Relaxed structures: Pnma MoO3(100) on I4/mmm Ba3In2O6(001)

5 cells of MoO3(100) on 4 of Ba3In2O6(001), with [012] along [010]; the film is strained by +1.7% and −3.9% in the plane and +0.7% along its normal. The learned potential PET-MAD placed the film on the substrate, for up to three pairs of terminations. DFT then relaxed up to 6 Å on each side of the interface, with the rest of the substrate held and the rest of the film rigid, and the same atoms of each slab alone.

The interface (36 Ba, 24 In, 30 Mo and 162 O atoms), relaxed in r2SCAN+rVV10:
252
Lattice="8.3855 0 0 0 8.3855 0 0 0 67.2" pbc="T T F"
O 2.092 2.101 7.214
O 6.285 2.101 7.214
O 2.092 6.294 7.214
O 6.285 6.294 7.214
Ba 0.002 4.19 7.535
Ba 4.194 4.19 7.535
Ba 0.002 8.383 7.535
Ba 4.194 8.383 7.535
In 2.096 2.098 9.273
In 6.289 2.098 9.273
In 2.096 6.29 9.273
In 6.289 6.29 9.273
O 2.096 0.001 9.674
O 6.288 0.001 9.674
O -0.001 2.096 9.671
O 4.192 2.096 9.671
O 2.096 4.193 9.674
O 6.288 4.193 9.674
O -0.001 6.288 9.671
O 4.192 6.288 9.671
Ba 4.192 4.191 11.482
Ba 8.384 4.191 11.482
Ba 4.192 8.384 11.482
Ba 8.384 8.384 11.482
O 2.096 0 13.295
O 6.289 0 13.295
O 0 2.096 13.295
O 4.193 2.096 13.295
O 2.096 4.193 13.295
O 6.289 4.193 13.295
O 0 6.289 13.295
O 4.193 6.289 13.295
In 2.096 2.096 13.689
In 6.289 2.096 13.689
In 2.096 6.289 13.689
In 6.289 6.289 13.689
Ba 0 0 15.434
Ba 4.193 0 15.434
Ba 0 4.193 15.434
Ba 4.193 4.193 15.434
O 2.096 2.096 15.771
O 6.289 2.096 15.771
O 2.096 6.289 15.771
O 6.289 6.289 15.771
O 0 0 17.98
O 4.193 0 17.98
O 0 4.193 17.98
O 4.193 4.193 17.98
Ba 2.096 2.096 18.317
Ba 6.289 2.096 18.317
Ba 2.096 6.289 18.317
Ba 6.289 6.289 18.317
In 0 0 20.062
In 4.193 0 20.062
In 0 4.193 20.062
In 4.193 4.193 20.062
O 2.096 0 20.456
O 6.289 0 20.456
O 0 2.096 20.456
O 4.193 2.096 20.456
O 2.096 4.193 20.456
O 6.289 4.193 20.456
O 0 6.289 20.456
O 4.193 6.289 20.456
Ba 2.096 2.096 22.262
Ba 6.289 2.096 22.262
Ba 2.096 6.289 22.262
Ba 6.289 6.289 22.262
O 2.096 0 24.068
O 6.289 0 24.068
O 0 2.096 24.068
O 4.193 2.096 24.068
O 2.096 4.193 24.068
O 6.289 4.193 24.068
O 0 6.289 24.068
O 4.193 6.289 24.068
In 0 0 24.462
In 4.193 0 24.462
In 0 4.193 24.462
In 4.193 4.193 24.462
Ba 2.096 2.096 26.206
Ba 6.289 2.096 26.206
Ba 2.096 6.289 26.206
Ba 6.289 6.289 26.206
O 0 0 26.544
O 4.193 0 26.544
O 0 4.193 26.544
O 4.193 4.193 26.544
O 2.096 2.096 28.752
O 6.289 2.096 28.752
O 2.096 6.289 28.752
O 6.289 6.289 28.752
Ba 0 0 29.09
Ba 4.193 0 29.09
Ba 0 4.193 29.09
Ba 4.193 4.193 29.09
In 2.096 2.096 30.834
In 6.289 2.096 30.834
In 2.096 6.289 30.834
In 6.289 6.289 30.834
O 2.096 0 31.228
O 6.289 0 31.228
O 0 2.096 31.228
O 4.193 2.096 31.228
O 2.096 4.193 31.228
O 6.289 4.193 31.228
O 0 6.289 31.228
O 4.193 6.289 31.228
Ba 0.008 8.384 33.049
Ba 4.183 0.001 33.058
Ba 0.01 4.19 33.058
Ba 4.198 4.187 33.063
O 8.381 2.076 34.8
O 2.114 4.195 34.755
O 6.317 4.173 34.822
O 0.026 6.313 34.843
O 4.21 6.309 34.777
O 6.29 8.372 34.773
O 4.172 2.069 34.879
O 2.095 0.004 34.958
In 6.265 2.088 35.232
In 6.296 6.248 35.225
In 2.079 2.121 35.277
In 2.113 6.255 35.266
Ba 8.316 8.354 37.031
Ba 4.268 8.248 37.124
O 6.42 1.97 37.26
O 1.964 2.386 37.306
Ba 8.258 4.02 37.308
O 2.362 6.237 37.297
O 6.367 6.461 37.251
Ba 3.925 4.175 37.404
O 3.685 0.997 39.699
O 1.98 4.369 39.734
O 5.17 5.97 39.741
O 0.348 7.789 39.706
O 7.131 2.931 39.754
Mo 3.705 1.064 41.387
Mo 7.067 2.77 41.43
Mo 2.01 4.415 41.427
Mo 5.348 6.089 41.412
Mo 0.35 7.782 41.392
O 5.349 1.888 41.599
O 6.989 6.906 41.559
O 1.986 0.198 41.661
O 3.621 5.221 41.742
O 0.317 3.563 41.771
O 7.827 1.032 41.882
O 2.81 2.695 41.894
O 6.144 4.396 41.941
O 1.101 6.07 41.898
O 4.468 7.742 41.909
O 3.651 1.04 43.811
O 6.987 2.706 43.816
O 1.962 4.387 43.825
O 5.313 6.069 43.818
O 0.271 7.737 43.802
O 6.107 0.162 44.01
O 1.078 1.831 44.012
O 4.424 3.522 44.016
O 7.782 5.194 44.02
O 2.749 6.877 44.013
Mo 7.661 0.96 44.317
Mo 2.632 2.635 44.318
Mo 5.982 4.317 44.318
Mo 0.953 5.992 44.317
Mo 4.306 7.673 44.318
O 7.739 0.998 45.983
O 2.708 2.675 45.983
O 6.062 4.353 45.983
O 1.031 6.03 45.983
O 4.385 7.707 45.983
O 1.864 0.167 46.58
O 5.218 1.844 46.58
O 0.187 3.521 46.58
O 3.541 5.198 46.58
O 6.895 6.875 46.58
Mo 1.785 0.131 48.247
Mo 5.139 1.808 48.247
Mo 0.108 3.485 48.247
Mo 3.462 5.162 48.247
Mo 6.816 6.839 48.247
O 3.541 1.11 48.543
O 6.895 2.787 48.543
O 1.863 4.464 48.543
O 5.218 6.141 48.543
O 0.186 7.818 48.543
O 6.129 0.264 48.749
O 1.098 1.941 48.749
O 4.452 3.618 48.749
O 7.807 5.295 48.749
O 2.775 6.973 48.749
O 1.958 0.258 50.656
O 5.312 1.935 50.656
O 0.281 3.612 50.656
O 3.635 5.289 50.656
O 6.989 6.966 50.656
O 7.896 1.099 50.865
O 2.865 2.776 50.865
O 6.219 4.453 50.865
O 1.187 6.13 50.865
O 4.542 7.807 50.865
Mo 6.306 0.381 51.16
Mo 1.275 2.058 51.16
Mo 4.629 3.735 51.16
Mo 7.984 5.412 51.16
Mo 2.952 7.09 51.16
O 6.233 0.342 52.829
O 1.202 2.019 52.829
O 4.556 3.696 52.829
O 7.91 5.373 52.829
O 2.879 7.051 52.829
O 3.715 1.188 53.443
O 7.069 2.866 53.443
O 2.038 4.543 53.443
O 5.392 6.22 53.443
O 0.36 7.897 53.443
Mo 3.777 1.22 55.111
Mo 7.131 2.897 55.111
Mo 2.1 4.574 55.111
Mo 5.454 6.251 55.111
Mo 0.423 7.928 55.111
O 1.99 0.321 55.42
O 5.344 1.998 55.42
O 0.313 3.675 55.42
O 3.667 5.352 55.42
O 7.021 7.029 55.42
O 7.811 1.135 55.599
O 2.779 2.812 55.599
O 6.133 4.489 55.599
O 1.102 6.166 55.599
O 4.456 7.843 55.599
O 3.641 1.147 57.544
O 6.995 2.825 57.544
O 1.964 4.502 57.544
O 5.318 6.179 57.544
O 0.287 7.856 57.544
O 6.094 0.294 57.744
O 1.063 1.971 57.744
O 4.417 3.649 57.744
O 7.771 5.326 57.744
O 2.74 7.003 57.744
Mo 7.685 1.038 58.049
Mo 2.654 2.715 58.049
Mo 6.008 4.392 58.049
Mo 0.976 6.069 58.049
Mo 4.331 7.746 58.049
O 7.754 1.067 59.71
O 2.723 2.744 59.71
O 6.077 4.421 59.71
O 1.046 6.098 59.71
O 4.4 7.775 59.71

The strained slab of Pnma MoO3(100) alone (30 Mo and 90 O atoms), relaxed in r2SCAN+rVV10:
120
Lattice="8.3855 0 0 0 8.3855 0 0 0 33.6" pbc="T T F"
O 3.391 0.879 6.861
O 6.746 2.557 6.861
O 1.715 4.234 6.86
O 5.069 5.911 6.86
O 0.038 7.588 6.86
Mo 3.327 0.844 8.522
Mo 6.681 2.521 8.522
Mo 1.65 4.198 8.522
Mo 5.004 5.876 8.522
Mo 8.358 7.553 8.522
O 5.148 1.664 8.828
O 0.117 3.341 8.828
O 3.471 5.018 8.828
O 6.825 6.696 8.828
O 1.794 8.373 8.828
O 7.709 0.883 9.023
O 2.678 2.56 9.023
O 6.032 4.237 9.023
O 1.001 5.914 9.023
O 4.355 7.591 9.023
O 3.496 0.871 10.961
O 6.85 2.548 10.961
O 1.819 4.225 10.961
O 5.173 5.903 10.962
O 0.141 7.58 10.961
O 6.081 0.037 11.15
O 1.05 1.714 11.15
O 4.404 3.392 11.15
O 7.758 5.069 11.15
O 2.727 6.746 11.15
Mo 7.837 1.001 11.458
Mo 2.806 2.678 11.458
Mo 6.16 4.355 11.458
Mo 1.129 6.032 11.458
Mo 4.483 7.709 11.458
O 7.769 0.967 13.124
O 2.738 2.644 13.124
O 6.092 4.321 13.124
O 1.061 5.998 13.124
O 4.415 7.675 13.124
O 1.895 0.135 13.722
O 5.249 1.812 13.722
O 0.217 3.489 13.722
O 3.572 5.166 13.722
O 6.926 6.843 13.722
Mo 1.815 0.099 15.389
Mo 5.17 1.776 15.389
Mo 0.138 3.453 15.389
Mo 3.493 5.13 15.389
Mo 6.847 6.808 15.389
O 3.571 1.078 15.685
O 6.925 2.755 15.685
O 1.894 4.432 15.685
O 5.248 6.109 15.685
O 0.217 7.786 15.685
O 6.16 0.232 15.89
O 1.129 1.909 15.89
O 4.483 3.587 15.89
O 7.837 5.264 15.89
O 2.806 6.941 15.89
O 1.988 0.226 17.798
O 5.343 1.903 17.798
O 0.311 3.581 17.798
O 3.666 5.258 17.798
O 7.02 6.935 17.798
O 7.926 1.067 18.007
O 2.895 2.744 18.007
O 6.249 4.421 18.007
O 1.218 6.098 18.007
O 4.572 7.775 18.007
Mo 6.337 0.349 18.302
Mo 1.306 2.026 18.302
Mo 4.66 3.704 18.302
Mo 8.014 5.381 18.302
Mo 2.983 7.058 18.302
O 6.263 0.31 19.97
O 1.232 1.987 19.97
O 4.586 3.664 19.97
O 7.941 5.342 19.97
O 2.909 7.019 19.97
O 3.745 1.157 20.585
O 7.099 2.834 20.585
O 2.068 4.511 20.585
O 5.422 6.188 20.585
O 0.391 7.865 20.585
Mo 3.807 1.188 22.253
Mo 7.161 2.865 22.253
Mo 2.13 4.542 22.253
Mo 5.484 6.219 22.253
Mo 0.453 7.896 22.253
O 2.021 0.289 22.562
O 5.375 1.966 22.562
O 0.343 3.643 22.562
O 3.697 5.32 22.562
O 7.052 6.997 22.562
O 7.841 1.103 22.741
O 2.81 2.78 22.741
O 6.164 4.457 22.741
O 1.133 6.135 22.741
O 4.487 7.812 22.741
O 3.671 1.116 24.685
O 7.025 2.793 24.685
O 1.994 4.47 24.685
O 5.348 6.147 24.685
O 0.317 7.824 24.685
O 6.125 0.263 24.886
O 1.093 1.94 24.886
O 4.448 3.617 24.886
O 7.802 5.294 24.886
O 2.771 6.971 24.886
Mo 7.715 1.006 25.19
Mo 2.684 2.683 25.19
Mo 6.038 4.36 25.19
Mo 1.007 6.037 25.19
Mo 4.361 7.714 25.19
O 7.784 1.035 26.851
O 2.753 2.712 26.851
O 6.107 4.389 26.851
O 1.076 6.066 26.851
O 4.43 7.744 26.851
